Relaxed crystal structures

Tm4B6O15 (C2/c), relaxed in r2SCAN:
{"group": "C2/c", "cell": {"a": 11.532, "b": 4.334, "c": 18.507, "beta": 96.45}, "sites": [["Tm", "8f", 0.1358, 0.2013, 0.1004], ["Tm", "8f", 0.1365, 0.2114, 0.3036], ["B", "8f", 0.0695, 0.2696, 0.6945], ["B", "8f", 0.095, 0.2951, 0.9132], ["B", "8f", 0.1684, 0.1891, 0.475], ["O", "4e", 0, 0.8721, 0.25], ["O", "8f", 0.0165, 0.1737, 0.6204], ["O", "8f", 0.0665, 0.4021, 0.1972], ["O", "8f", 0.0829, 0.3697, 0.4296], ["O", "8f", 0.1272, 0.1241, 0.9808], ["O", "8f", 0.1788, 0.2581, 0.8609], ["O", "8f", 0.1838, 0.1289, 0.7043], ["O", "8f", 0.2097, 0.2991, 0.5505]]}

TmHF2 (Pnma), relaxed in r2SCAN:
{"group": "Pnma", "cell": {"a": 5.977, "b": 6.702, "c": 4.534}, "sites": [["Tm", "4c", 0.3653, 0.25, 0.0367], ["H", "4c", 0.5357, 0.25, 0.6271], ["F", "8d", 0.1612, 0.0612, 0.3442]]}

Tm15H4O15F11 (P3m1), relaxed in r2SCAN:
{"group": "P3m1", "cell": {"a": 3.709, "c": 46.074}, "sites": [["Tm", "1a", 0, 0, 0], ["Tm", "1b", "1/3", "2/3", 0.068], ["Tm", "1c", "2/3", "1/3", 0.1283], ["Tm", "1a", 0, 0, 0.2023], ["Tm", "1b", "1/3", "2/3", 0.2626], ["Tm", "1c", "2/3", "1/3", 0.3365], ["Tm", "1a", 0, 0, 0.3968], ["Tm", "1b", "1/3", "2/3", 0.467], ["Tm", "1c", "2/3", "1/3", 0.5274], ["Tm", "1a", 0, 0, 0.6012], ["Tm", "1b", "1/3", "2/3", 0.6615], ["Tm", "1c", "2/3", "1/3", 0.7318], ["Tm", "1a", 0, 0, 0.7921], ["Tm", "1b", "1/3", "2/3", 0.866], ["Tm", "1c", "2/3", "1/3", 0.9263], ["O", "1b", "1/3", "2/3", 0.0134], ["F", "1a", 0, 0, 0.0477], ["O", "1c", "2/3", "1/3", 0.0801], ["O", "1b", "1/3", "2/3", 0.1166], ["F", "1a", 0, 0, 0.151], ["F", "1c", "2/3", "1/3", 0.18], ["O", "1b", "1/3", "2/3", 0.2143], ["O", "1a", 0, 0, 0.2509], ["F", "1c", "2/3", "1/3", 0.2853], ["F", "1b", "1/3", "2/3", 0.3142], ["O", "1a", 0, 0, 0.3483], ["O", "1c", "2/3", "1/3", 0.3854], ["H", "1b", "1/3", "2/3", 0.4183], ["H", "1a", 0, 0, 0.4459], ["O", "1c", "2/3", "1/3", 0.4787], ["O", "1b", "1/3", "2/3", 0.5158], ["F", "1a", 0, 0, 0.5501], ["F", "1c", "2/3", "1/3", 0.5789], ["O", "1b", "1/3", "2/3", 0.6131], ["O", "1a", 0, 0, 0.6502], ["H", "1c", "2/3", "1/3", 0.6831], ["H", "1b", "1/3", "2/3", 0.7107], ["O", "1a", 0, 0, 0.7434], ["O", "1c", "2/3", "1/3", 0.7806], ["F", "1b", "1/3", "2/3", 0.8148], ["F", "1a", 0, 0, 0.8438], ["O", "1c", "2/3", "1/3", 0.878], ["O", "1b", "1/3", "2/3", 0.9146], ["F", "1a", 0, 0, 0.9492], ["F", "1c", "2/3", "1/3", 0.9777]]}

TmHF2 (P-3m1), relaxed in r2SCAN:
{"group": "P-3m1", "cell": {"a": 3.831, "c": 4.154}, "sites": [["Tm", "1a", 0, 0, 0], ["H", "1b", 0, 0, 0.5], ["F", "2d", "1/3", "2/3", 0.1171]]}

Tm15H4O15F11 (P3m1), relaxed in r2SCAN:
{"group": "P3m1", "cell": {"a": 3.696, "c": 46.569}, "sites": [["Tm", "1a", 0, 0, 0], ["Tm", "1b", "1/3", "2/3", 0.0696], ["Tm", "1c", "2/3", "1/3", 0.1292], ["Tm", "1a", 0, 0, 0.2027], ["Tm", "1b", "1/3", "2/3", 0.2625], ["Tm", "1c", "2/3", "1/3", 0.336], ["Tm", "1a", 0, 0, 0.3956], ["Tm", "1c", "2/3", "1/3", 0.4711], ["Tm", "1b", "1/3", "2/3", 0.5305], ["Tm", "1a", 0, 0, 0.604], ["Tm", "1c", "2/3", "1/3", 0.6638], ["Tm", "1b", "1/3", "2/3", 0.7356], ["Tm", "1a", 0, 0, 0.7955], ["Tm", "1c", "2/3", "1/3", 0.8672], ["Tm", "1b", "1/3", "2/3", 0.9271], ["O", "1c", "2/3", "1/3", 0.0121], ["H", "1a", 0, 0, 0.0483], ["O", "1c", "2/3", "1/3", 0.0814], ["O", "1b", "1/3", "2/3", 0.117], ["F", "1a", 0, 0, 0.1512], ["F", "1c", "2/3", "1/3", 0.1801], ["O", "1b", "1/3", "2/3", 0.2143], ["O", "1a", 0, 0, 0.2505], ["F", "1c", "2/3", "1/3", 0.2845], ["F", "1b", "1/3", "2/3", 0.3133], ["O", "1a", 0, 0, 0.3476], ["O", "1c", "2/3", "1/3", 0.3836], ["F", "1b", "1/3", "2/3", 0.4175], ["H", "1a", 0, 0, 0.449], ["O", "1b", "1/3", "2/3", 0.4828], ["O", "1c", "2/3", "1/3", 0.5184], ["F", "1a", 0, 0, 0.5526], ["F", "1b", "1/3", "2/3", 0.5814], ["O", "1c", "2/3", "1/3", 0.6155], ["O", "1a", 0, 0, 0.6521], ["H", "1b", "1/3", "2/3", 0.6848], ["F", "1c", "2/3", "1/3", 0.7132], ["O", "1a", 0, 0, 0.7472], ["O", "1b", "1/3", "2/3", 0.7835], ["F", "1c", "2/3", "1/3", 0.8174], ["H", "1a", 0, 0, 0.8456], ["O", "1b", "1/3", "2/3", 0.8785], ["O", "1c", "2/3", "1/3", 0.9152], ["F", "1a", 0, 0, 0.9493], ["F", "1b", "1/3", "2/3", 0.9773]]}

Ca3Tm12H4O12F14 (P-3m1), relaxed in r2SCAN:
{"group": "P-3m1", "cell": {"a": 3.726, "c": 46.581}, "sites": [["Ca", "1a", 0, 0, 0], ["Ca", "2d", "1/3", "2/3", 0.0687], ["Tm", "2d", "2/3", "1/3", 0.1399], ["Tm", "2c", 0, 0, 0.1991], ["Tm", "2d", "1/3", "2/3", 0.272], ["Tm", "2d", "2/3", "1/3", 0.3314], ["Tm", "2c", 0, 0, 0.4042], ["Tm", "2d", "1/3", "2/3", 0.4636], ["H", "2d", "2/3", "1/3", 0.0185], ["H", "2c", 0, 0, 0.051], ["F", "2d", "2/3", "1/3", 0.0875], ["F", "2d", "1/3", "2/3", 0.1184], ["O", "2c", 0, 0, 0.1515], ["O", "2d", "2/3", "1/3", 0.1875], ["F", "2d", "1/3", "2/3", 0.2212], ["F", "2c", 0, 0, 0.2499], ["O", "2d", "2/3", "1/3", 0.2836], ["O", "2d", "1/3", "2/3", 0.3198], ["F", "2c", 0, 0, 0.3535], ["F", "2d", "2/3", "1/3", 0.3821], ["O", "2d", "1/3", "2/3", 0.4158], ["O", "2c", 0, 0, 0.452], ["F", "2d", "2/3", "1/3", 0.4857]]}

Ca5Tm10H4O10F16 (P-3m1), relaxed in r2SCAN:
{"group": "P-3m1", "cell": {"a": 3.736, "c": 46.819}, "sites": [["Ca", "1a", 0, 0, 0], ["Tm", "2d", "2/3", "1/3", 0.0709], ["Tm", "2d", "1/3", "2/3", 0.1296], ["Ca", "2c", 0, 0, 0.2004], ["Ca", "2d", "1/3", "2/3", 0.2688], ["Tm", "2d", "2/3", "1/3", 0.3394], ["Tm", "2c", 0, 0, 0.3983], ["Tm", "2d", "1/3", "2/3", 0.4705], ["F", "2d", "2/3", "1/3", 0.0185], ["F", "2c", 0, 0, 0.0497], ["O", "2d", "1/3", "2/3", 0.0824], ["O", "2d", "2/3", "1/3", 0.1181], ["F", "2c", 0, 0, 0.1507], ["F", "2d", "1/3", "2/3", 0.1822], ["H", "2d", "2/3", "1/3", 0.2195], ["H", "2c", 0, 0, 0.2512], ["F", "2d", "2/3", "1/3", 0.2874], ["F", "2d", "1/3", "2/3", 0.3182], ["O", "2c", 0, 0, 0.3509], ["O", "2d", "2/3", "1/3", 0.3868], ["F", "2d", "1/3", "2/3", 0.4201], ["F", "2c", 0, 0, 0.4487], ["O", "2d", "2/3", "1/3", 0.482]]}

Ca5Tm10H4O10F16 (P-3m1), relaxed in PBEsol:
{"group": "P-3m1", "cell": {"a": 3.721, "c": 46.631}, "sites": [["Ca", "1a", 0, 0, 0], ["Tm", "2d", "2/3", "1/3", 0.0712], ["Tm", "2d", "1/3", "2/3", 0.1298], ["Ca", "2c", 0, 0, 0.201], ["Ca", "2d", "1/3", "2/3", 0.2683], ["Tm", "2d", "2/3", "1/3", 0.3392], ["Tm", "2c", 0, 0, 0.3979], ["Tm", "2d", "1/3", "2/3", 0.4706], ["F", "2d", "2/3", "1/3", 0.0185], ["F", "2c", 0, 0, 0.0499], ["O", "2d", "1/3", "2/3", 0.0828], ["O", "2d", "2/3", "1/3", 0.1183], ["F", "2c", 0, 0, 0.151], ["F", "2d", "1/3", "2/3", 0.1829], ["H", "2d", "2/3", "1/3", 0.2206], ["H", "2c", 0, 0, 0.2508], ["F", "2d", "2/3", "1/3", 0.2869], ["F", "2d", "1/3", "2/3", 0.3178], ["O", "2c", 0, 0, 0.3507], ["O", "2d", "2/3", "1/3", 0.3864], ["F", "2d", "1/3", "2/3", 0.4198], ["F", "2c", 0, 0, 0.4487], ["O", "2d", "2/3", "1/3", 0.4821]]}

Tm5H4F11 (P-3m1), relaxed in r2SCAN:
{"group": "P-3m1", "cell": {"a": 3.835, "c": 20.879}, "sites": [["Tm", "1a", 0, 0, 0], ["Tm", "2c", 0, 0, 0.199], ["Tm", "2c", 0, 0, 0.3976], ["H", "2c", 0, 0, 0.0995], ["H", "2c", 0, 0, 0.2983], ["F", "1b", 0, 0, 0.5], ["F", "2d", "1/3", "2/3", 0.0231], ["F", "2d", "1/3", "2/3", 0.2221], ["F", "2d", "2/3", "1/3", 0.1758], ["F", "2d", "1/3", "2/3", 0.4204], ["F", "2d", "2/3", "1/3", 0.3744]]}

CaTm12H4O11F12 (P3m1), relaxed in r2SCAN:
{"group": "P3m1", "cell": {"a": 3.721, "c": 41.324}, "sites": [["Tm", "1a", 0, 0, 0], ["Tm", "1a", 0, 0, 0.0971], ["Tm", "1b", "1/3", "2/3", 0.1787], ["Tm", "1c", "2/3", "1/3", 0.2456], ["Tm", "1a", 0, 0, 0.3238], ["Tm", "1b", "1/3", "2/3", 0.391], ["Tm", "1c", "2/3", "1/3", 0.4732], ["Tm", "1a", 0, 0, 0.5403], ["Tm", "1b", "1/3", "2/3", 0.6226], ["Tm", "1c", "2/3", "1/3", 0.6897], ["Tm", "1a", 0, 0, 0.772], ["Tm", "1b", "1/3", "2/3", 0.839], ["Ca", "1c", "2/3", "1/3", 0.9194], ["O", "1b", "1/3", "2/3", 0.0125], ["H", "1a", 0, 0, 0.0519], ["F", "1c", "2/3", "1/3", 0.09], ["F", "1b", "1/3", "2/3", 0.119], ["H", "1a", 0, 0, 0.1541], ["O", "1c", "2/3", "1/3", 0.1902], ["O", "1b", "1/3", "2/3", 0.232], ["H", "1a", 0, 0, 0.2681], ["H", "1c", "2/3", "1/3", 0.2989], ["O", "1b", "1/3", "2/3", 0.3356], ["O", "1a", 0, 0, 0.377], ["F", "1c", "2/3", "1/3", 0.4145], ["F", "1b", "1/3", "2/3", 0.4468], ["O", "1a", 0, 0, 0.4854], ["O", "1c", "2/3", "1/3", 0.5262], ["F", "1b", "1/3", "2/3", 0.5638], ["F", "1a", 0, 0, 0.5962], ["O", "1c", "2/3", "1/3", 0.6347], ["O", "1b", "1/3", "2/3", 0.6756], ["F", "1a", 0, 0, 0.7132], ["F", "1c", "2/3", "1/3", 0.7456], ["O", "1b", "1/3", "2/3", 0.7842], ["O", "1a", 0, 0, 0.8249], ["F", "1c", "2/3", "1/3", 0.8617], ["F", "1b", "1/3", "2/3", 0.8964], ["F", "1a", 0, 0, 0.9389], ["F", "1c", "2/3", "1/3", 0.9742]]}

CaTm3HO2F6 (P21/m), relaxed in r2SCAN:
{"group": "P2_1/m", "cell": {"a": 6.568, "b": 3.78, "c": 13.531, "beta": 90.03}, "sites": [["H", "2e", 0.752, 0.25, 0.0064], ["Tm", "2e", 0.7506, 0.25, 0.1556], ["Ca", "2e", 0.2487, 0.75, 0.1522], ["F", "2e", 0.4297, 0.25, 0.1283], ["F", "2e", 0.9043, 0.75, 0.1209], ["F", "2e", 0.0685, 0.25, 0.222], ["F", "2e", 0.5979, 0.75, 0.2241], ["F", "2e", 0.7463, 0.25, 0.3271], ["F", "2e", 0.2524, 0.75, 0.3269], ["Tm", "2e", 0.0846, 0.25, 0.3994], ["Tm", "2e", 0.5818, 0.75, 0.3998], ["O", "2e", 0.4161, 0.25, 0.4383], ["O", "2e", 0.9165, 0.75, 0.4376]]}

Ca4Tm9H4O8F15 (P21/m), relaxed in r2SCAN:
{"group": "P2_1/m", "cell": {"a": 6.503, "b": 3.749, "c": 41.419, "beta": 90}, "sites": [["H", "2e", 0.7528, 0.25, 0.0021], ["Tm", "2e", 0.7502, 0.25, 0.0508], ["Ca", "2e", 0.2486, 0.75, 0.0497], ["F", "2e", 0.4283, 0.25, 0.0412], ["F", "2e", 0.9049, 0.75, 0.0392], ["F", "2e", 0.0684, 0.25, 0.0731], ["F", "2e", 0.5969, 0.75, 0.0734], ["F", "2e", 0.7441, 0.25, 0.1072], ["F", "2e", 0.2527, 0.75, 0.107], ["Tm", "2e", 0.084, 0.25, 0.131], ["Tm", "2e", 0.5802, 0.75, 0.1315], ["O", "2e", 0.4144, 0.25, 0.1442], ["O", "2e", 0.9161, 0.75, 0.1435], ["O", "2e", 0.0816, 0.25, 0.1851], ["O", "2e", 0.5829, 0.75, 0.1849], ["Tm", "2e", 0.4159, 0.25, 0.1978], ["Tm", "2e", 0.9147, 0.75, 0.1971], ["H", "2e", 0.7425, 0.25, 0.2208], ["H", "2e", 0.256, 0.75, 0.2212], ["H", "2e", 0.4157, 0.25, 0.2528], ["F", "2e", 0.9164, 0.75, 0.252], ["Tm", "2e", 0.7482, 0.25, 0.2763], ["Tm", "2e", 0.2509, 0.75, 0.2763], ["O", "2e", 0.0838, 0.25, 0.289], ["O", "2e", 0.5817, 0.75, 0.2888], ["O", "2e", 0.7492, 0.25, 0.3296], ["O", "2e", 0.2501, 0.75, 0.33], ["Tm", "2e", 0.0831, 0.25, 0.3424], ["Tm", "2e", 0.5826, 0.75, 0.3426], ["F", "2e", 0.4169, 0.25, 0.3663], ["F", "2e", 0.9157, 0.75, 0.3662], ["F", "2e", 0.0833, 0.25, 0.4013], ["F", "2e", 0.5832, 0.75, 0.4014], ["Ca", "2e", 0.4165, 0.25, 0.4222], ["Ca", "2e", 0.9166, 0.75, 0.4222], ["F", "2e", 0.7498, 0.25, 0.4421], ["F", "2e", 0.2498, 0.75, 0.4421], ["F", "2e", 0.4167, 0.25, 0.4801], ["F", "2e", 0.9167, 0.75, 0.4801], ["Ca", "2e", 0.75, 0.25, 0.5]]}

Ca4Tm9H4O8F15 (P63mc), relaxed in r2SCAN:
{"group": "P6_3mc", "cell": {"a": 3.73, "c": 81.438}, "sites": [["Tm", "2b", "1/3", "2/3", 0], ["Tm", "2b", "2/3", "1/3", 0.0395], ["Tm", "2a", 0, 0, 0.0734], ["Tm", "2b", "1/3", "2/3", 0.115], ["Tm", "2b", "2/3", "1/3", 0.1489], ["Ca", "2a", 0, 0, 0.1897], ["Ca", "2b", "1/3", "2/3", 0.2295], ["Ca", "2b", "2/3", "1/3", 0.2693], ["Ca", "2a", 0, 0, 0.3091], ["Tm", "2b", "1/3", "2/3", 0.3499], ["Tm", "2b", "2/3", "1/3", 0.3837], ["Tm", "2a", 0, 0, 0.4254], ["Tm", "2b", "1/3", "2/3", 0.4593], ["H", "2a", 0, 0, 0.0001], ["H", "2b", "2/3", "1/3", 0.0123], ["H", "2b", "1/3", "2/3", 0.027], ["O", "2a", 0, 0, 0.0459], ["O", "2b", "2/3", "1/3", 0.0669], ["F", "2b", "1/3", "2/3", 0.086], ["F", "2a", 0, 0, 0.1024], ["O", "2b", "2/3", "1/3", 0.1217], ["O", "2b", "1/3", "2/3", 0.1423], ["F", "2a", 0, 0, 0.1611], ["F", "2b", "2/3", "1/3", 0.179], ["F", "2b", "1/3", "2/3", 0.1999], ["F", "2a", 0, 0, 0.2192], ["F", "2b", "2/3", "1/3", 0.2397], ["F", "2b", "1/3", "2/3", 0.259], ["F", "2a", 0, 0, 0.2795], ["F", "2b", "2/3", "1/3", 0.2989], ["F", "2b", "1/3", "2/3", 0.3198], ["F", "2a", 0, 0, 0.3377], ["O", "2b", "2/3", "1/3", 0.3565], ["O", "2b", "1/3", "2/3", 0.3771], ["F", "2a", 0, 0, 0.3963], ["F", "2b", "2/3", "1/3", 0.4128], ["O", "2b", "1/3", "2/3", 0.432], ["O", "2a", 0, 0, 0.4527], ["F", "2b", "2/3", "1/3", 0.4719], ["H", "2b", "1/3", "2/3", 0.4877]]}
